Relaxed structures: Ba0.5Ca0.5Hf0.25Sn0.75O3/La0.5Y0.5ScO3 on Ba0.5Pb0.5TiO3(001)

Each layer is strained to the substrate's lattice, and an alloy is one ordered cell. In a superlattice, the layers' middles were held while the interfaces relaxed.

Bulk La0.5Y0.5ScO3, strained in its (001) plane, started from a⁻a⁻c⁻ tilts (La0.5Y0.5ScO3), relaxed in r2SCAN:
{"group": "Pmma", "cell": {"a": 8.149, "b": 5.606, "c": 5.606}, "sites": [["La", "2f", 0.25, 0.5, 0.4838], ["O", "2e", 0.25, 0, 0.634], ["O", "2f", 0.25, 0.5, 0.8939], ["O", "8l", 0.0701, 0.2447, 0.2459], ["Sc", "2b", 0, 0.5, 0], ["Sc", "2c", 0, 0, 0.5], ["Y", "2e", 0.25, 0, 0.0331]]}

A superlattice of the two layers (5 Ba, 6 Ca, 3 Hf, 7 La, 72 O, 13 Sc, 8 Sn and 6 Y atoms), relaxed in r2SCAN:
120
Lattice="5.606 0 0 0 5.606 0 -0.0153 0.0394 49.1395" pbc="T T T"
Sc 2.898 2.799 0.024
Hf 5.604 5.598 0.026
O 3.893 1.02 0.062
O 4.648 3.804 0.419
O 0.208 0.287 2.097
O 2.406 2.706 2.109
Ba 2.856 5.482 2.075
Ca 0.055 2.682 2.221
O 4.46 3.942 3.828
O 3.979 1.189 4.069
Sn 2.781 2.802 4.156
O 1.588 4.413 4.245
Sn 5.595 5.608 4.177
O 1.099 1.683 4.552
Ba 2.741 0.093 6.23
O 3.173 2.936 6.231
Ca 5.541 2.924 6.234
O 5.424 5.32 6.25
O 1.128 1.701 7.958
Hf 5.6 0.014 8.323
O 3.967 1.199 8.347
Sn 2.797 2.817 8.323
O 1.627 4.436 8.3
O 4.467 3.933 8.689
O 0.155 0.326 10.409
Ca 0.055 2.724 10.425
O 2.425 2.68 10.416
Ba 2.856 5.542 10.414
O 4.473 3.949 12.113
O 3.983 1.21 12.449
Sn 5.598 0.021 12.485
Sn 2.795 2.824 12.485
O 1.606 4.439 12.521
O 1.117 1.7 12.857
Ca 5.534 2.925 14.546
Ba 2.734 0.107 14.557
O 3.165 2.969 14.555
O 5.434 5.323 14.561
O 1.109 1.713 16.293
O 1.61 4.441 16.594
O 3.963 1.22 16.726
Sn 2.776 2.827 16.651
Hf 5.589 5.617 16.65
O 4.443 3.948 16.99
O 0.192 0.297 18.736
Ca 0.013 2.68 18.661
O 2.363 2.744 18.76
Ba 2.834 5.529 18.755
O 4.536 3.916 20.332
O 3.941 1.152 20.702
Sn 5.597 0.017 20.824
Sn 2.843 2.843 20.822
O 1.689 4.5 21.118
O 1.18 1.658 21.244
O 3.306 2.811 22.825
O 5.165 5.367 22.82
La 2.76 0.278 22.948
Ca 0.032 3.02 22.919
O 1.144 1.7 24.411
O 1.759 4.585 24.584
Sc 2.767 2.845 24.906
Sc 0.028 5.622 24.905
O 3.935 1.157 25.233
O 4.519 3.919 25.414
O 0.521 0.345 26.922
Y 5.51 2.564 26.913
O 2.105 2.981 26.925
La 2.855 5.398 26.89
O 4.499 3.938 28.404
O 3.93 1.181 28.483
Sc 5.595 0.042 28.939
Sc 2.8 2.847 28.94
O 1.659 4.511 29.383
O 1.094 1.75 29.474
La 2.733 0.295 30.959
O 3.496 2.691 30.964
Y 0.089 3.125 30.958
O 5.047 5.339 30.963
O 1.083 1.751 32.457
O 1.656 4.512 32.545
Sc 5.591 0.039 32.986
Sc 2.788 2.842 32.986
O 3.92 1.173 33.427
O 4.492 3.934 33.515
O 0.53 0.347 35.005
Y 5.493 2.56 35.005
O 2.086 2.993 35.005
La 2.842 5.39 35.005
O 4.492 3.934 36.495
O 3.92 1.173 36.583
Sc 5.591 0.039 37.024
Sc 2.788 2.842 37.024
O 1.656 4.512 37.465
O 1.083 1.751 37.553
La 2.734 0.295 39.043
O 3.489 2.692 39.043
Y 0.083 3.125 39.043
O 5.045 5.338 39.043
O 1.085 1.752 40.534
O 1.66 4.514 40.625
Sc -0.012 0.041 41.057
Sc 2.791 2.841 41.059
O 3.929 1.177 41.509
O 4.497 3.936 41.583
O 0.534 0.35 43.08
Y 5.5 2.563 43.066
O 2.091 2.982 43.073
La 2.85 5.384 43.082
O 4.495 3.932 44.55
O 3.917 1.149 44.693
Sc 2.792 2.84 45.098
Sc 0.006 5.628 45.081
O 1.67 4.509 45.5
O 1.09 1.738 45.656
La 2.765 0.286 47.088
O 3.479 2.755 47.095
O 5.123 5.314 47.13
Y 0.092 3.083 47.169
O 1.145 1.667 48.641
O 1.648 4.449 48.715
